Relaxed structures: Fm-3m LiF(100) on R-3m Ba2NF(10-14)

4 cells of LiF(100) on 1 of Ba2NF(10-14), with [001] along [1-210]; the film is strained by +1.0% and +0.3% in the plane and −0.2% along its normal. The learned potential PET-MAD placed the film on the substrate, for up to three pairs of terminations. DFT then relaxed up to 6 Å on each side of the interface, with the rest of the substrate held and the rest of the film rigid, and the same atoms of each slab alone.

The interface (16 Ba, 44 F, 36 Li and 8 N atoms), relaxed in r2SCAN+rVV10:
104
Lattice="3.9768 0 0 0 8.0153 0 0 0 51.84" pbc="T T F"
Ba 0.005 0.511 6.656
F 2.002 6.34 6.843
Ba 3.97 4.147 6.882
N 1.993 2.205 7.004
F 0.005 0.23 9.451
Ba 1.984 2.364 9.546
N 0 4.272 9.566
Ba 1.987 6.12 9.67
F 1.988 2.158 12.449
Ba 0 4.276 12.369
N 1.988 6.165 12.449
Ba 0 0.039 12.53
Ba 1.988 6.249 15.192
N 0 0.123 15.272
F 0 4.131 15.272
Ba 1.988 2.012 15.352
Ba 0 0.207 18.015
N 1.988 2.096 18.095
F 1.988 6.104 18.095
Ba 0 3.985 18.175
Ba 1.988 2.18 20.837
F 0 0.061 20.918
N 0 4.069 20.918
Ba 1.988 5.958 20.998
Ba 3.976 4.124 23.687
N 1.987 5.971 23.782
Ba 0 7.903 23.798
F 1.988 2.022 23.89
N 0.012 0.055 26.376
Ba 1.986 6.108 26.468
Ba 1.99 1.806 26.61
F 0.013 3.974 26.609
Li 0.012 7.993 28.545
Li 0.016 3.999 28.937
F 2.005 0.022 29.127
F 0.018 2.022 29.137
F 2.006 3.985 29.114
F 0.017 5.989 29.115
Li 2.013 6.036 29.417
Li 2.01 1.987 29.48
Li 0.018 1.964 31.225
F 0.017 3.999 31.19
Li 2.005 4.006 31.217
Li 0.018 6.03 31.203
F 2.006 6.004 31.233
Li 2.005 8.002 31.205
F 2.006 1.996 31.268
F 0.017 8.005 31.267
F 0.018 1.997 33.22
Li 2.006 1.985 33.237
Li 0.017 3.995 33.198
F 2.006 3.997 33.208
F 0.018 5.989 33.212
Li 2.006 6.001 33.23
Li 0.017 7.997 33.207
F 2.006 7.998 33.225
Li 0.018 1.985 35.202
F 2.006 1.985 35.202
F 0.018 3.988 35.202
Li 2.006 3.988 35.202
Li 0.018 5.992 35.202
F 2.006 5.992 35.202
F 0.018 7.996 35.202
Li 2.006 7.996 35.202
F 0.018 1.985 37.181
Li 2.006 1.985 37.181
Li 0.018 3.988 37.181
F 2.006 3.988 37.181
F 0.018 5.992 37.181
Li 2.006 5.992 37.181
Li 0.018 7.996 37.181
F 2.006 7.996 37.181
Li 0.018 1.985 39.16
F 2.006 1.985 39.16
F 0.018 3.988 39.16
Li 2.006 3.988 39.16
Li 0.018 5.992 39.16
F 2.006 5.992 39.16
F 0.018 7.996 39.16
Li 2.006 7.996 39.16
F 0.018 1.985 41.14
Li 2.006 1.985 41.14
Li 0.018 3.988 41.14
F 2.006 3.988 41.14
F 0.018 5.992 41.14
Li 2.006 5.992 41.14
Li 0.018 7.996 41.14
F 2.006 7.996 41.14
Li 0.023 1.986 43.132
F 2.008 1.984 43.12
F 0.02 3.988 43.12
Li 2.012 3.99 43.132
Li 0.023 5.994 43.132
F 2.008 5.992 43.12
F 0.02 7.996 43.12
Li 2.012 7.998 43.132
F 0.021 1.985 45.139
Li 2.009 1.983 45.058
Li 0.021 3.987 45.058
F 2.009 3.989 45.139
F 0.021 5.993 45.139
Li 2.009 5.99 45.058
Li 0.021 7.994 45.058
F 2.009 7.997 45.139

The strained slab of Fm-3m LiF(100) alone (36 F and 36 Li atoms), relaxed in r2SCAN+rVV10:
72
Lattice="3.9768 0 0 0 8.0153 0 0 0 30.24" pbc="T T F"
F 0.022 1.946 7.176
Li 2.011 1.945 7.236
Li 0.023 3.947 7.237
F 2.011 3.949 7.177
Li 2.011 5.95 7.236
F 0.022 5.953 7.176
Li 0.023 7.956 7.233
F 2.011 7.957 7.175
Li 0.021 1.943 9.169
F 2.01 1.946 9.181
F 0.022 3.95 9.181
Li 2.01 3.948 9.17
Li 0.021 5.953 9.168
F 2.01 5.954 9.18
F 0.022 7.957 9.18
Li 2.01 7.956 9.167
F 0.021 1.946 11.161
Li 2.009 1.945 11.162
Li 0.02 3.95 11.16
F 2.01 3.95 11.161
F 0.021 5.954 11.161
Li 2.009 5.954 11.162
Li 0.021 7.957 11.161
F 2.01 7.958 11.161
Li 0.02 1.947 13.144
F 2.009 1.947 13.144
F 0.02 3.951 13.144
Li 2.009 3.951 13.144
Li 0.02 5.955 13.144
F 2.009 5.955 13.144
F 0.02 7.959 13.144
Li 2.009 7.959 13.144
F 0.02 1.947 15.123
Li 2.009 1.947 15.123
Li 0.02 3.951 15.123
F 2.009 3.951 15.123
F 0.02 5.955 15.123
Li 2.009 5.955 15.123
Li 0.02 7.959 15.123
F 2.009 7.959 15.123
Li 0.02 1.947 17.102
F 2.009 1.947 17.102
F 0.02 3.951 17.102
Li 2.009 3.951 17.102
Li 0.02 5.955 17.102
F 2.009 5.955 17.102
F 0.02 7.959 17.102
Li 2.009 7.959 17.102
F 0.02 1.947 19.081
Li 2.009 1.947 19.081
Li 0.02 3.951 19.081
F 2.009 3.951 19.081
F 0.02 5.955 19.081
Li 2.009 5.955 19.081
Li 0.02 7.959 19.081
F 2.009 7.959 19.081
Li 0.025 1.949 21.074
F 2.01 1.947 21.062
F 0.022 3.95 21.062
Li 2.014 3.952 21.074
Li 0.025 5.956 21.074
F 2.01 5.954 21.062
F 0.022 7.958 21.062
Li 2.014 7.96 21.074
Li 2.011 1.945 23
Li 0.023 3.949 23
Li 2.011 5.953 23
Li 0.023 7.957 23
F 0.023 1.947 23.081
F 2.011 3.951 23.081
F 0.023 5.955 23.081
F 2.011 7.959 23.081
